Relaxed structures: Ca2Co4Ge3P

The amount of Ni in Ca2Co4Ge3P was varied, by putting it in place of one Co atom (next to 2 Ge and 2 P) in cells of 20 and 10 atoms. In each cell the atoms and the lattice relaxed.

Ca2Co4Ge3P (P4mm), spin-polarized, relaxed in HSE06 (doubtful):
{"group": "P4mm", "cell": {"a": 3.973, "c": 9.91}, "sites": [["Ca", "1a", 0, 0, 0.0034], ["Ca", "1b", 0.5, 0.5, 0.5092], ["Co", "2c", 0, 0.5, 0.2521], ["Co", "2c", 0, 0.5, 0.7645], ["Ge", "1a", 0, 0, 0.3709], ["Ge", "1a", 0, 0, 0.6354], ["Ge", "1b", 0.5, 0.5, 0.1364], ["P", "1b", 0.5, 0.5, 0.8601]]}

Ni substituting for Co (next to 2 Ge and 2 P) in Ca2Co4Ge3P (P4mm), 12.5% Ni, spin-polarized, relaxed in r2SCAN:
20
Lattice="-3.926 -3.9276 0 3.926 -3.9276 0 0 3.9276 10.0786" pbc="T T T"
Ca 0.006 -3.928 0.002
Ca 3.92 -3.928 0.002
P -1.963 -1.998 1.334
P 1.963 -1.93 1.334
Co 0 -5.891 2.367
Co -1.963 -3.928 2.37
Ni 1.963 -3.928 2.368
Co 0 -1.964 2.367
Ge -0.029 -3.928 3.64
Ge 0.029 0 3.64
Ca -1.963 -1.952 4.976
Ca 1.963 -1.975 4.976
Ge -0.006 -3.928 6.326
Ge 0.006 0 6.326
Co 0 -1.964 7.546
Co -1.963 0 7.539
Co 0 1.964 7.546
Co 1.963 0 7.555
Ge -1.963 -1.958 8.756
Ge 1.963 -1.97 8.756

Ni substituting for Co (next to 2 Ge and 2 P) in Ca2Co4Ge3P (P4mm), 12.5% Ni, spin-polarized, relaxed in PBEsol:
20
Lattice="-3.8899 -3.8947 0 3.8899 -3.8947 0 0 3.8947 10.0178" pbc="T T T"
P -1.945 -1.973 1.304
P 1.945 -1.921 1.304
Co 0 -5.842 2.344
Co -1.945 -3.895 2.346
Ni 1.945 -3.895 2.345
Co 0 -1.947 2.344
Ge -0.021 -3.895 3.629
Ge 0.021 0 3.629
Ca 1.945 -1.956 4.954
Ca -1.945 -1.938 4.954
Ge -0.005 -3.895 6.276
Ge 0.005 0 6.276
Co 0 -1.947 7.505
Co -1.945 0 7.5
Co 1.945 0 7.513
Co 0 1.947 7.505
Ge 1.945 -1.952 8.73
Ge -1.945 -1.942 8.73
Ca 0.005 0 10.016
Ca 3.885 0 10.016

Ni substituting for Co (next to 2 Ge and 2 P) in Ca2Co4Ge3P (P4mm), 25% Ni, spin-polarized, relaxed in r2SCAN:
10
Lattice="3.9302 0 0 0 -3.9306 0 0 0 -10.0881" pbc="T T T"
P 1.965 -1.965 -8.792
Co 0 -1.965 -7.718
Ni 1.965 0 -7.716
Ge 0 0 -6.423
Ca 1.965 -1.965 -5.1
Ge 0 0 -3.753
Co 0 -1.965 -2.532
Co 1.965 0 -2.531
Ge 1.965 -1.965 -1.319
Ca 0 0 -0.003

Ni substituting for Co (next to 2 Ge and 2 P) in Ca2Co4Ge3P (P4mm), 25% Ni, spin-polarized, relaxed in PBEsol:
10
Lattice="3.894 0 0 0 -3.9007 0 0 0 -10.0207" pbc="T T T"
P 1.947 -1.95 -8.738
Co 0 -1.95 -7.674
Ni 1.947 0 -7.673
Ge 0 0 -6.376
Ca 1.947 -1.95 -5.06
Ge 0 0 -3.741
Co 0 -1.95 -2.513
Co 1.947 0 -2.511
Ge 1.947 -1.95 -1.288
Ca 0 0 -0.006
